Relaxed structures from a DFT study of the reaction PH3(g) + H* → PH2* + H2(g) (exchange with a surface group; the two bonds swap partners) at a surface Si atom on H-covered Si(001)-2×1, strained by −1.5% in its plane

They can include metastable forms and reference structures, such as a clean host or a free molecule. Learned potentials proposed many of the starting structures, and made any amorphous part.

A slab (H51PSi112), relaxed in r2SCAN+rVV10 with the first 64 atoms held:
164
Lattice="15.1441 0 0 0 15.1441 0 0 0 27.5" pbc="T T F"
H 1.893 0.771 6
H 5.679 0.771 6
H 9.465 0.771 6
H 13.251 0.771 6
H 1.893 3.015 6
H 5.679 3.015 6
H 9.465 3.015 6
H 13.251 3.015 6
H 1.893 4.557 6
H 5.679 4.557 6
H 9.465 4.557 6
H 13.251 4.557 6
H 1.893 6.801 6
H 5.679 6.801 6
H 9.465 6.801 6
H 13.251 6.801 6
H 1.893 8.343 6
H 5.679 8.343 6
H 9.465 8.343 6
H 13.251 8.343 6
H 1.893 10.587 6
H 5.679 10.587 6
H 9.465 10.587 6
H 13.251 10.587 6
H 1.893 12.129 6
H 5.679 12.129 6
H 9.465 12.129 6
H 13.251 12.129 6
H 1.893 14.373 6
H 5.679 14.373 6
H 9.465 14.373 6
H 13.251 14.373 6
Si 1.893 1.893 6.98
Si 5.679 1.893 6.98
Si 9.465 1.893 6.98
Si 13.251 1.893 6.98
Si 1.893 5.679 6.98
Si 5.679 5.679 6.98
Si 9.465 5.679 6.98
Si 13.251 5.679 6.98
Si 1.893 9.465 6.98
Si 5.679 9.465 6.98
Si 9.465 9.465 6.98
Si 13.251 9.465 6.98
Si 1.893 13.251 6.98
Si 5.679 13.251 6.98
Si 9.465 13.251 6.98
Si 13.251 13.251 6.98
Si 0 1.893 8.354
Si 3.786 1.893 8.354
Si 7.572 1.893 8.354
Si 11.358 1.893 8.354
Si 0 5.679 8.354
Si 3.786 5.679 8.354
Si 7.572 5.679 8.354
Si 11.358 5.679 8.354
Si 0 9.465 8.354
Si 3.786 9.465 8.354
Si 7.572 9.465 8.354
Si 11.358 9.465 8.354
Si 0 13.251 8.354
Si 3.786 13.251 8.354
Si 7.572 13.251 8.354
Si 11.358 13.251 8.354
Si 3.818 0 9.725
Si 7.539 0 9.724
Si 11.392 0 9.724
Si 15.112 0 9.725
Si 3.818 3.786 9.725
Si 7.539 3.786 9.724
Si 11.392 3.785 9.724
Si 15.112 3.786 9.725
Si 3.819 7.573 9.726
Si 7.541 7.573 9.727
Si 11.389 7.573 9.727
Si 15.111 7.573 9.726
Si 3.819 11.357 9.726
Si 7.541 11.357 9.727
Si 11.389 11.357 9.727
Si 15.111 11.358 9.727
Si 1.893 0 11.02
Si 9.466 0.002 11.016
Si 1.893 3.786 11.02
Si 9.465 3.784 11.015
Si 1.893 7.572 11.02
Si 9.465 7.577 11.024
Si 1.893 11.358 11.02
Si 9.465 11.354 11.024
Si 5.678 0.001 11.175
Si 13.252 0 11.176
Si 5.678 3.785 11.175
Si 13.252 3.785 11.176
Si 5.68 7.574 11.179
Si 13.25 7.574 11.179
Si 5.68 11.356 11.179
Si 13.25 11.356 11.18
Si 9.466 5.677 12.346
Si 9.467 13.253 12.347
Si 1.893 1.893 12.354
Si 9.465 1.893 12.352
Si 1.893 5.679 12.354
Si 1.892 9.465 12.354
Si 9.463 9.465 12.371
Si 1.893 13.251 12.355
Si 5.679 1.893 12.589
Si 13.251 1.893 12.589
Si 5.678 5.678 12.586
Si 13.252 5.678 12.587
Si 5.683 9.465 12.597
Si 13.245 9.465 12.598
Si 5.678 13.252 12.586
Si 13.251 13.251 12.589
Si 7.673 5.677 13.842
Si 11.258 5.678 13.844
Si 11.257 13.25 13.848
Si 7.673 13.252 13.842
Si 0.099 1.893 13.852
Si 3.687 1.893 13.852
Si 7.671 1.893 13.851
Si 11.258 1.893 13.852
Si 0.099 5.679 13.852
Si 3.687 5.679 13.852
Si 0.099 9.465 13.854
Si 3.686 9.465 13.853
Si 7.67 9.466 13.876
Si 11.257 9.466 13.874
Si 0.099 13.251 13.853
Si 3.688 13.251 13.852
Si 0.692 0 15.094
Si 3.094 0 15.094
Si 0.692 3.786 15.094
Si 3.094 3.786 15.094
Si 8.264 3.787 15.089
Si 10.666 3.787 15.09
Si 0.692 7.572 15.095
Si 3.094 7.572 15.094
Si 8.265 7.558 15.1
Si 10.667 7.56 15.102
Si 0.692 11.358 15.095
Si 3.094 11.358 15.095
Si 8.262 11.373 15.103
Si 10.664 11.369 15.107
Si 8.264 15.142 15.089
Si 10.665 15.142 15.09
H 0.136 0 16.479
H 3.651 0.001 16.479
H 0.135 3.786 16.479
H 3.651 3.786 16.479
H 7.706 3.792 16.474
H 11.222 3.791 16.475
H 7.683 7.51 16.474
H 11.244 7.524 16.477
H 0.136 7.57 16.48
H 3.651 7.572 16.479
H 0.136 11.358 16.481
H 3.652 11.358 16.48
H 7.679 11.42 16.475
H 11.237 11.401 16.484
H 7.705 15.137 16.474
H 11.221 15.141 16.476
P 9.229 9.354 18.293
H 7.884 9.419 18.74
H 9.483 8.122 18.95
H 9.719 10.136 19.372

A slab (H49PSi112), relaxed in r2SCAN+rVV10 with the first 64 atoms held:
162
Lattice="15.1441 0 0 0 15.1441 0 0 0 27.5" pbc="T T F"
H 1.893 0.771 6
H 5.679 0.771 6
H 9.465 0.771 6
H 13.251 0.771 6
H 1.893 3.015 6
H 5.679 3.015 6
H 9.465 3.015 6
H 13.251 3.015 6
H 1.893 4.557 6
H 5.679 4.557 6
H 9.465 4.557 6
H 13.251 4.557 6
H 1.893 6.801 6
H 5.679 6.801 6
H 9.465 6.801 6
H 13.251 6.801 6
H 1.893 8.343 6
H 5.679 8.343 6
H 9.465 8.343 6
H 13.251 8.343 6
H 1.893 10.587 6
H 5.679 10.587 6
H 9.465 10.587 6
H 13.251 10.587 6
H 1.893 12.129 6
H 5.679 12.129 6
H 9.465 12.129 6
H 13.251 12.129 6
H 1.893 14.373 6
H 5.679 14.373 6
H 9.465 14.373 6
H 13.251 14.373 6
Si 1.893 1.893 6.98
Si 5.679 1.893 6.98
Si 9.465 1.893 6.98
Si 13.251 1.893 6.98
Si 1.893 5.679 6.98
Si 5.679 5.679 6.98
Si 9.465 5.679 6.98
Si 13.251 5.679 6.98
Si 1.893 9.465 6.98
Si 5.679 9.465 6.98
Si 9.465 9.465 6.98
Si 13.251 9.465 6.98
Si 1.893 13.251 6.98
Si 5.679 13.251 6.98
Si 9.465 13.251 6.98
Si 13.251 13.251 6.98
Si 0 1.893 8.354
Si 3.786 1.893 8.354
Si 7.572 1.893 8.354
Si 11.358 1.893 8.354
Si 0 5.679 8.354
Si 3.786 5.679 8.354
Si 7.572 5.679 8.354
Si 11.358 5.679 8.354
Si 0 9.465 8.354
Si 3.786 9.465 8.354
Si 7.572 9.465 8.354
Si 11.358 9.465 8.354
Si 0 13.251 8.354
Si 3.786 13.251 8.354
Si 7.572 13.251 8.354
Si 11.358 13.251 8.354
Si 3.819 0 9.726
Si 7.539 0 9.726
Si 11.39 0.001 9.726
Si 15.111 0 9.726
Si 3.819 3.787 9.725
Si 7.54 3.786 9.726
Si 11.39 3.786 9.725
Si 15.112 3.786 9.726
Si 3.818 7.572 9.726
Si 7.539 7.572 9.726
Si 11.391 7.572 9.726
Si 15.112 7.573 9.727
Si 3.82 11.358 9.726
Si 7.54 11.358 9.726
Si 11.391 11.359 9.725
Si 15.113 11.358 9.726
Si 1.893 0 11.02
Si 9.465 0 11.02
Si 1.894 3.787 11.02
Si 9.466 3.784 11.018
Si 1.893 7.572 11.019
Si 9.465 7.572 11.019
Si 1.893 11.359 11.02
Si 9.466 11.359 11.019
Si 5.679 0 11.178
Si 13.251 0.001 11.177
Si 5.679 3.785 11.177
Si 13.251 3.786 11.177
Si 5.678 7.571 11.178
Si 13.251 7.572 11.178
Si 5.68 11.358 11.179
Si 13.251 11.36 11.176
Si 9.466 5.678 12.35
Si 1.893 1.893 12.353
Si 9.465 1.893 12.355
Si 1.893 5.68 12.355
Si 1.893 9.465 12.354
Si 9.466 9.465 12.352
Si 1.893 13.251 12.355
Si 9.466 13.251 12.354
Si 5.678 1.893 12.59
Si 13.251 1.893 12.59
Si 5.678 5.678 12.59
Si 13.249 5.678 12.59
Si 5.679 9.464 12.592
Si 13.25 9.467 12.588
Si 5.679 13.25 12.59
Si 13.25 13.252 12.59
Si 7.672 5.679 13.847
Si 0.097 9.468 13.85
Si 0.098 1.893 13.852
Si 3.685 1.893 13.853
Si 7.67 1.892 13.852
Si 11.258 1.894 13.854
Si 0.097 5.678 13.852
Si 3.686 5.68 13.855
Si 11.258 5.68 13.853
Si 3.687 9.465 13.854
Si 7.674 9.464 13.851
Si 11.257 9.468 13.852
Si 3.686 13.25 13.853
Si 7.672 13.248 13.853
Si 11.259 13.25 13.852
Si 0.1 13.251 13.853
Si 0.692 0.001 15.095
Si 3.094 0 15.095
Si 10.666 0 15.095
Si 0.69 3.786 15.095
Si 3.092 3.786 15.097
Si 8.264 3.787 15.091
Si 10.665 3.787 15.094
Si 0.685 7.573 15.091
Si 3.085 7.573 15.094
Si 8.258 7.57 15.1
Si 10.66 7.574 15.09
Si 0.693 11.359 15.095
Si 3.094 11.358 15.097
Si 8.263 11.358 15.098
Si 10.665 11.357 15.097
Si 8.264 15.142 15.094
H 0.136 0.001 16.481
H 3.651 -0.001 16.479
H 11.223 0.003 16.479
H 0.134 3.788 16.48
H 3.652 3.788 16.481
H 7.706 3.783 16.476
H 11.22 3.788 16.48
H 0.131 7.572 16.477
H 3.631 7.572 16.484
H 11.207 7.573 16.48
H 0.135 11.358 16.48
H 3.653 11.358 16.481
H 7.702 11.363 16.48
H 11.225 11.356 16.481
H 7.706 15.141 16.479
H 6.142 7.392 16.87
P 7.481 7.714 17.228
H 7.806 6.369 17.557
